Relaxed structures from a DFT study of RuCl adsorbed on Al-terminated RuAl(100) precovered with 5.6 C per nm²

They can include metastable forms and reference structures, such as a clean host or a free molecule. Learned potentials proposed many of the starting structures, and made any amorphous part.

A slab (Al48C6ClRu37), relaxed in rev-vdW-DF2 with the first 48 atoms held:
92
Lattice="10.7907 0 0 -4.1503 9.9606 0 0 0 25" pbc="T T F"
Al 0 0 6
Al 4.15 0.83 6
Al 8.3 1.66 6
Al 1.66 2.49 6
Al 5.81 3.32 6
Al -0.83 4.15 6
Al 3.32 4.98 6
Al 7.471 5.81 6
Al 0.83 6.64 6
Al 4.98 7.471 6
Al -1.66 8.3 6
Al 2.49 9.131 6
Ru 2.075 0.415 7.496
Ru 6.225 1.245 7.496
Ru -0.415 2.075 7.496
Ru 3.735 2.905 7.496
Ru 7.886 3.735 7.496
Ru 1.245 4.565 7.496
Ru 5.395 5.395 7.496
Ru -1.245 6.225 7.496
Ru 2.905 7.056 7.496
Ru 7.055 7.886 7.496
Ru 0.415 8.716 7.496
Ru 4.565 9.546 7.496
Al 0 0 8.993
Al 4.15 0.83 8.993
Al 8.3 1.66 8.993
Al 1.66 2.49 8.993
Al 5.81 3.32 8.993
Al -0.83 4.15 8.993
Al 3.32 4.98 8.993
Al 7.471 5.81 8.993
Al 0.83 6.64 8.993
Al 4.98 7.471 8.993
Al -1.66 8.3 8.993
Al 2.49 9.131 8.993
Ru 2.075 0.415 10.489
Ru 6.225 1.245 10.489
Ru -0.415 2.075 10.489
Ru 3.735 2.905 10.489
Ru 7.886 3.735 10.489
Ru 1.245 4.565 10.489
Ru 5.395 5.395 10.489
Ru -1.245 6.225 10.489
Ru 2.905 7.056 10.489
Ru 7.055 7.886 10.489
Ru 0.415 8.716 10.489
Ru 4.565 9.546 10.489
Al 1.648 2.45 11.935
Al 3.334 5.002 11.924
Al 7.478 5.776 11.943
Al 4.976 7.479 11.936
Al 4.148 0.827 11.988
Al 8.313 1.677 11.966
Al 5.797 3.351 11.981
Al -0.839 4.126 11.991
Al 0.821 6.645 11.996
Al -1.647 8.302 11.965
Al 2.473 9.146 11.965
Al -4.121 9.936 11.963
Ru 3.673 2.947 13.38
Ru 1.292 4.539 13.407
Ru 4.566 9.54 13.376
Ru -0.363 2.036 13.485
Ru 7.836 3.694 13.504
Ru -1.256 6.19 13.487
Ru 7.021 7.797 13.482
Ru 2.108 0.393 13.554
Ru 6.254 1.31 13.639
Ru 5.326 5.49 13.608
Ru 2.904 7.056 13.669
Ru 0.517 8.701 13.669
Al -1.712 8.245 14.748
Al 6.664 9.861 14.855
Al 4.098 0.968 14.954
C 7.083 2.402 14.964
Al 1.632 2.501 15.02
Al -0.852 4.064 14.968
Al 7.547 5.798 14.971
C 4.029 5.979 15.003
Al 5.383 3.529 15.123
Al 0.574 6.316 15.112
Al 5.12 7.695 15.097
C 1.712 7.905 15.059
Al 2.852 9.452 15.201
Al 8.9 1.522 15.348
C 3.62 2.75 15.686
C 0.978 4.437 15.663
C 4.79 9.541 15.74
Al 2.9 4.586 15.753
Ru 7.7 3.575 16.294
Cl 7.46 5.768 17.369

A slab (Al48C6ClRu37), relaxed in rev-vdW-DF2 with the first 48 atoms held:
92
Lattice="10.7907 0 0 -4.1503 9.9606 0 0 0 25" pbc="T T F"
Al 0 0 6
Al 4.15 0.83 6
Al 8.3 1.66 6
Al 1.66 2.49 6
Al 5.81 3.32 6
Al -0.83 4.15 6
Al 3.32 4.98 6
Al 7.471 5.81 6
Al 0.83 6.64 6
Al 4.98 7.471 6
Al -1.66 8.3 6
Al 2.49 9.131 6
Ru 2.075 0.415 7.496
Ru 6.225 1.245 7.496
Ru -0.415 2.075 7.496
Ru 3.735 2.905 7.496
Ru 7.886 3.735 7.496
Ru 1.245 4.565 7.496
Ru 5.395 5.395 7.496
Ru -1.245 6.225 7.496
Ru 2.905 7.056 7.496
Ru 7.055 7.886 7.496
Ru 0.415 8.716 7.496
Ru 4.565 9.546 7.496
Al 0 0 8.993
Al 4.15 0.83 8.993
Al 8.3 1.66 8.993
Al 1.66 2.49 8.993
Al 5.81 3.32 8.993
Al -0.83 4.15 8.993
Al 3.32 4.98 8.993
Al 7.471 5.81 8.993
Al 0.83 6.64 8.993
Al 4.98 7.471 8.993
Al -1.66 8.3 8.993
Al 2.49 9.131 8.993
Ru 2.075 0.415 10.489
Ru 6.225 1.245 10.489
Ru -0.415 2.075 10.489
Ru 3.735 2.905 10.489
Ru 7.886 3.735 10.489
Ru 1.245 4.565 10.489
Ru 5.395 5.395 10.489
Ru -1.245 6.225 10.489
Ru 2.905 7.056 10.489
Ru 7.055 7.886 10.489
Ru 0.415 8.716 10.489
Ru 4.565 9.546 10.489
Al 1.656 2.474 11.927
Al 3.338 5.004 11.933
Al 4.996 7.455 11.947
Al 2.467 9.13 11.946
Al 0.026 0 11.958
Al 4.143 0.778 11.968
Al 8.298 1.704 11.976
Al 5.848 3.345 11.985
Al -0.887 4.139 11.984
Al 7.474 5.81 11.989
Al 0.812 6.672 11.976
Al -1.649 8.288 12.004
Ru 3.736 2.92 13.324
Ru 1.241 4.572 13.316
Ru 4.566 9.541 13.339
Ru 6.191 1.249 13.427
Ru 2.083 0.453 13.502
Ru -1.238 6.225 13.501
Ru -0.322 2.035 13.617
Ru 5.356 5.446 13.605
Ru 2.961 7.034 13.561
Ru 0.517 8.698 13.634
Ru 7.881 3.698 13.674
Ru 7.023 7.981 13.75
Al 7.548 5.782 14.799
Al 4.129 0.959 14.926
C 1.089 1.492 14.904
Al 8.136 1.594 14.914
Al -0.68 4.175 14.925
C 4.135 6.249 14.95
Al -1.414 8.225 14.93
Al 2.529 9.272 14.931
Al 5.689 3.219 14.952
Al 3.079 4.648 15.038
Al 0.838 6.47 14.961
Al 4.965 7.918 15.244
Al 10.26 0.209 15.25
C -3.312 8.625 15.535
C 3.844 2.851 15.639
C 1.136 4.626 15.703
C 4.284 9.707 15.763
Ru 1.678 0.183 16.26
Al 1.911 2.872 16.257
Cl 1.584 1.817 18.225

A slab (Al48C6Ru36), relaxed in rev-vdW-DF2 with the first 48 atoms held:
90
Lattice="10.7907 0 0 -4.1503 9.9606 0 0 0 25" pbc="T T F"
Al 0 0 6
Al 4.15 0.83 6
Al 8.3 1.66 6
Al 1.66 2.49 6
Al 5.81 3.32 6
Al -0.83 4.15 6
Al 3.32 4.98 6
Al 7.471 5.81 6
Al 0.83 6.64 6
Al 4.98 7.471 6
Al -1.66 8.3 6
Al 2.49 9.131 6
Ru 2.075 0.415 7.496
Ru 6.225 1.245 7.496
Ru -0.415 2.075 7.496
Ru 3.735 2.905 7.496
Ru 7.886 3.735 7.496
Ru 1.245 4.565 7.496
Ru 5.395 5.395 7.496
Ru -1.245 6.225 7.496
Ru 2.905 7.056 7.496
Ru 7.055 7.886 7.496
Ru 0.415 8.716 7.496
Ru 4.565 9.546 7.496
Al 0 0 8.993
Al 4.15 0.83 8.993
Al 8.3 1.66 8.993
Al 1.66 2.49 8.993
Al 5.81 3.32 8.993
Al -0.83 4.15 8.993
Al 3.32 4.98 8.993
Al 7.471 5.81 8.993
Al 0.83 6.64 8.993
Al 4.98 7.471 8.993
Al -1.66 8.3 8.993
Al 2.49 9.131 8.993
Ru 2.075 0.415 10.489
Ru 6.225 1.245 10.489
Ru -0.415 2.075 10.489
Ru 3.735 2.905 10.489
Ru 7.886 3.735 10.489
Ru 1.245 4.565 10.489
Ru 5.395 5.395 10.489
Ru -1.245 6.225 10.489
Ru 2.905 7.056 10.489
Ru 7.055 7.886 10.489
Ru 0.415 8.716 10.489
Ru 4.565 9.546 10.489
Al 4.093 0.806 11.944
Al 1.649 2.458 11.934
Al 3.348 5.003 11.924
Al 2.484 9.121 11.943
Al 8.317 1.688 11.983
Al 5.831 3.359 11.985
Al -0.854 4.139 11.996
Al 7.479 5.767 11.964
Al 0.824 6.666 11.979
Al 4.98 7.454 11.955
Al -1.65 8.304 11.961
Al -4.13 9.952 11.956
Ru 6.167 1.228 13.433
Ru 3.714 2.918 13.353
Ru 1.309 4.582 13.377
Ru 4.566 9.535 13.361
Ru 2.074 0.405 13.543
Ru -0.363 2.069 13.478
Ru -1.217 6.215 13.5
Ru 7.025 7.831 13.471
Ru 7.819 3.609 13.726
Ru 5.291 5.434 13.669
Ru 2.907 7.066 13.677
Ru 0.538 8.732 13.703
Al 7.517 5.809 14.776
Al -1.707 8.27 14.753
Al 4.032 0.954 14.941
Al -0.742 4.107 14.896
Al -4.134 9.921 14.868
Al 1.661 2.54 14.986
C 4.037 6.068 15.044
C 6.921 2.002 15.117
Al 5.51 3.353 15.092
Al 0.682 6.364 15.101
Al 5.128 7.744 15.102
C 1.79 8.021 15.072
Al 8.809 1.572 15.215
Al 2.869 9.636 15.258
C 3.676 2.751 15.669
C 1.046 4.476 15.677
Al 2.986 4.584 15.7
C 4.819 9.6 15.714
